Relaxed structures: ScFe4Ga4Al4

The amount of Tl in ScFe4Ga4Al4 was varied, by putting it in place of one Al atom in cells of 52 and 13 atoms. In each cell the atoms and the lattice relaxed.

Tl substituting for Al in ScFe4Ga4Al4 (I4/mmm), 6.25% Tl, spin-polarized, relaxed in PBEsol:
{"group": "Fmm2", "cell": {"a": 10.03, "b": 17.092, "c": 16.945}, "sites": [["Al", "4a", 0, 0, 0.1075], ["Al", "4a", 0, 0, 0.3901], ["Al", "4a", 0, 0, 0.6112], ["Al", "8b", 0.25, 0.25, 0.1395], ["Al", "8b", 0.25, 0.25, 0.3593], ["Al", "8c", 0, 0.1089, 0.5], ["Al", "8c", 0, 0.121, 0.0018], ["Al", "16e", 0.2495, 0.1399, 0.2494], ["Fe", "16e", 0.1251, 0.1247, 0.3746], ["Fe", "16e", 0.1255, 0.1249, 0.1248], ["Fe", "16e", 0.1257, 0.1247, 0.6245], ["Fe", "16e", 0.1268, 0.1299, 0.8741], ["Ga", "8c", 0, 0.085, 0.2494], ["Ga", "8c", 0, 0.0888, 0.7491], ["Ga", "8c", 0, 0.2472, 0.4144], ["Ga", "8c", 0, 0.2478, 0.5869], ["Ga", "8d", 0.2437, 0, 0.3321], ["Ga", "8d", 0.2497, 0, 0.1661], ["Ga", "16e", 0.2472, 0.164, 0.4999], ["Sc", "8c", 0, 0.2486, 0.2506], ["Sc", "8d", 0.2435, 0, 0.5014], ["Tl", "4a", 0, 0, 0.901]]}

Tl substituting for Al in ScFe4Ga4Al4 (I4/mmm), 6.25% Tl, spin-polarized, relaxed in r2SCAN (doubtful):
{"group": "Fmm2", "cell": {"a": 10.151, "b": 17.279, "c": 17.184}, "sites": [["Al", "4a", 0, 0, 0.1095], ["Al", "4a", 0, 0, 0.3896], ["Al", "4a", 0, 0, 0.6116], ["Al", "8b", 0.25, 0.25, 0.138], ["Al", "8b", 0.25, 0.25, 0.3608], ["Al", "8c", 0, 0.1095, 0.4998], ["Al", "8c", 0, 0.1225, 0.0019], ["Al", "16e", 0.2499, 0.1389, 0.2494], ["Fe", "16e", 0.1249, 0.1245, 0.3745], ["Fe", "16e", 0.1253, 0.125, 0.125], ["Fe", "16e", 0.1254, 0.1249, 0.6245], ["Fe", "16e", 0.1271, 0.1294, 0.8739], ["Ga", "8c", 0, 0.0848, 0.2498], ["Ga", "8c", 0, 0.0857, 0.7485], ["Ga", "8c", 0, 0.2472, 0.4147], ["Ga", "8c", 0, 0.2476, 0.586], ["Ga", "8d", 0.2432, 0, 0.3323], ["Ga", "8d", 0.25, 0, 0.666], ["Ga", "16e", 0.247, 0.1653, 0.4997], ["Sc", "8c", 0, 0.25, 0.7502], ["Sc", "8d", 0.2419, 0, 0.5014], ["Tl", "4a", 0, 0, 0.9026]]}

Tl substituting for Al in ScFe4Ga4Al4 (I4/mmm), 25% Tl, spin-polarized, relaxed in PBEsol:
13
Lattice="0 0 -5.0684 4.233 -4.4001 -2.5342 -4.233 -4.4001 -2.5342" pbc="T T T"
Al 0.008 -6.715 -7.603
Fe -2.149 -6.499 -6.331
Fe -2.149 -2.301 -6.331
Ga -0.03 -6.006 -5.068
Al -2.4 -4.4 -5.068
Tl 2.503 -4.4 -5.068
Ga -0.03 -2.794 -5.068
Fe -2.149 -6.499 -3.805
Fe -2.149 -2.301 -3.805
Sc -4.151 -4.4 -2.534
Ga -1.377 -4.4 -2.534
Ga 1.365 -4.4 -2.534
Al 0.008 -2.086 -2.534

Tl substituting for Al in ScFe4Ga4Al4 (I4/mmm), 25% Tl, spin-polarized, relaxed in r2SCAN (doubtful):
13
Lattice="0 0 -5.1445 4.3182 -4.429 -2.5722 -4.3182 -4.429 -2.5722" pbc="T T T"
Al 0.008 -6.73 -7.717
Fe -2.195 -6.568 -6.419
Fe -2.195 -2.29 -6.419
Ga -0.04 -6.004 -5.144
Al -2.413 -4.429 -5.144
Tl 2.587 -4.429 -5.144
Ga -0.04 -2.854 -5.144
Fe -2.195 -6.568 -3.87
Fe -2.195 -2.29 -3.87
Sc -4.256 -4.429 -2.572
Ga -1.451 -4.429 -2.572
Ga 1.42 -4.429 -2.572
Al 0.008 -2.128 -2.572
